Relaxed structures: InAs0.9375P0.0625/InAs0.375P0.625 on InAs0.5P0.5(001)

Each layer is strained to the substrate's lattice, and an alloy is one quasirandom cell.

A superlattice of the two layers (As34In48P14), relaxed in r2SCAN:
96
Lattice="8.4655 0 0 0 8.4655 0 0 0 36.2985" pbc="T T T"
In 4.244 4.24 0.791
In 8.453 4.266 0.766
In 8.453 8.432 0.766
In 4.244 8.459 0.791
As 2.108 4.237 2.31
As 6.357 4.237 2.335
As 2.108 8.461 2.31
As 6.357 8.461 2.335
In 2.105 2.116 3.854
In 6.361 2.116 3.87
In 2.114 6.349 3.86
In 6.351 6.349 3.876
As 0.004 2.116 5.427
As 4.229 2.116 5.394
As 0.004 6.349 5.411
As 4.229 6.349 5.405
In 4.232 0.002 6.942
In 4.232 4.23 6.942
In 0.002 4.242 6.963
In 0.002 8.456 6.963
As 2.126 4.243 8.496
As 6.341 4.243 8.495
As 2.126 8.455 8.496
As 6.341 8.455 8.495
In 2.119 2.116 10.017
In 6.347 2.116 10.02
In 2.16 6.349 10.056
In 6.306 6.349 10.059
As 0.003 2.116 11.556
As 4.23 2.116 11.559
As 0.003 6.349 11.555
P 4.23 6.349 11.555
In 0.005 0 13.097
In 0.005 4.233 13.097
In 4.228 4.277 13.052
In 4.228 8.421 13.052
As 2.131 4.237 14.629
As 6.336 4.237 14.606
As 2.131 8.461 14.629
As 6.336 8.461 14.606
In 6.327 2.116 16.142
In 6.349 6.349 16.146
In 2.138 2.116 16.174
In 2.117 6.349 16.178
As 4.249 2.116 17.731
As 8.45 2.116 17.677
As 4.249 6.349 17.703
As 8.45 6.349 17.7
In 8.418 0.006 19.231
In 8.418 4.226 19.231
In 4.281 4.247 19.26
In 4.281 8.451 19.26
As 2.107 4.241 20.731
P 6.361 4.24 20.744
As 2.107 8.457 20.731
P 6.361 8.458 20.744
In 2.115 2.116 22.249
In 6.353 2.116 22.178
In 6.39 6.349 22.21
In 2.073 6.349 22.28
As 4.252 2.116 23.749
As 4.249 6.349 23.739
P 8.447 6.349 23.733
As 8.448 2.116 23.753
In 8.46 4.284 25.232
In 8.46 8.415 25.232
In 4.237 4.237 25.282
In 4.237 8.461 25.282
P 2.1 4.249 26.698
P 6.364 4.249 26.697
P 2.1 8.45 26.698
P 6.364 8.45 26.697
In 2.068 2.116 28.123
In 6.394 2.116 28.104
In 2.114 6.349 28.17
In 6.352 6.349 28.151
As 4.243 2.116 29.604
P 8.452 2.116 29.601
P 4.245 6.349 29.597
P 8.454 6.349 29.601
In 8.424 4.234 31.039
In 8.424 8.464 31.039
In 4.277 4.283 31.089
In 4.277 8.415 31.089
P 6.368 4.25 32.554
As 2.101 4.251 32.553
As 2.101 8.448 32.553
P 6.368 8.448 32.554
In 6.352 2.116 33.975
In 6.41 6.349 34.03
In 2.117 2.116 34.058
In 2.053 6.349 34.113
As 4.253 6.349 35.544
As 4.258 2.116 35.556
As 8.443 2.116 35.557
P 8.441 6.349 35.583
